Relaxed point defects in Y7Co6Al5 (Pmn21)

Each is one defect in a periodic cell, named by the atoms that it adds and removes. Nearby atoms may have rearranged, and its site needn't be the most stable one. Unless it was free, the lattice is the bulk crystal's, which may come from another functional.

One Y vacancy (Al20Co24Y27, net moment 0.2 μB), relaxed in r2SCAN:
71
Lattice="4.5883 -7.4826 0 0 -14.9651 0 0 -29.9302 -20.1799" pbc="T T T"
Co 0.001 -36.626 -19.774
Co 0.001 -44.113 -19.659
Co 2.282 -41.849 -18.912
Co 2.308 -34.367 -18.912
Y 0.001 -39.125 -18.455
Y 0.001 -31.756 -18.489
Al 2.222 -44.393 -18.356
Al 2.368 -36.91 -18.356
Y 0.001 -35.139 -17.341
Y 0.001 -27.42 -17.267
Al 2.344 -40.401 -16.788
Al 2.245 -32.918 -16.788
Co 1.244 -38.048 -16.321
Co 3.346 -30.565 -16.321
Co 0.001 -33.046 -15.633
Y 0.001 -30.555 -15.621
Co 0.001 -24.999 -15.606
Y 2.21 -35.653 -14.812
Y 2.38 -28.171 -14.812
Y 2.373 -32.065 -13.87
Y 2.217 -24.582 -13.87
Al 0.001 -26.647 -13.579
Al 0.001 -34.095 -13.438
Co 0.001 -29.106 -13.223
Co 0.001 -21.723 -13.222
Co 2.306 -34.462 -12.319
Co 2.283 -26.98 -12.319
Al 2.287 -29.46 -11.999
Al 2.303 -21.978 -11.999
Y 0.001 -31.527 -11.455
Y 0.001 -24.094 -11.381
Y 0.001 -27.818 -10.713
Y 0.001 -20.382 -10.698
Al 2.275 -33.204 -10.223
Al 2.315 -25.721 -10.223
Co 2.29 -30.715 -9.838
Co 2.299 -23.232 -9.838
Co 0.001 -25.468 -8.957
Co 0.001 -17.979 -8.976
Al 0.001 -22.952 -8.587
Al 0.001 -15.474 -8.607
Y 2.29 -28.277 -8.188
Y 2.299 -20.794 -8.188
Y 2.298 -24.675 -7.375
Y 2.292 -17.192 -7.375
Al 0.001 -19.229 -6.76
Al 0.001 -11.758 -6.75
Co 0.001 -21.668 -6.521
Co 0.001 -14.204 -6.518
Co 2.294 -26.824 -5.577
Co 2.296 -19.341 -5.577
Y 2.289 -21.933 -5.05
Y 2.301 -14.45 -5.05
Y 0.001 -16.796 -4.666
Y 0.001 -9.329 -4.679
Y 0.001 -20.19 -3.713
Y 0.001 -12.721 -3.707
Al 2.295 -18.302 -3.329
Al 2.294 -10.82 -3.329
Co 2.29 -15.863 -2.861
Co 2.3 -8.381 -2.861
Co 0.001 -17.902 -2.143
Co 0.001 -10.436 -2.144
Al 0.001 -7.948 -1.851
Al 0.001 -15.427 -1.807
Y 2.287 -13.458 -1.153
Y 2.303 -5.976 -1.153
Y 2.3 -17.12 -0.571
Y 2.289 -9.638 -0.571
Al 0.001 -11.761 -0.072
Al 0.001 -4.278 -0.101
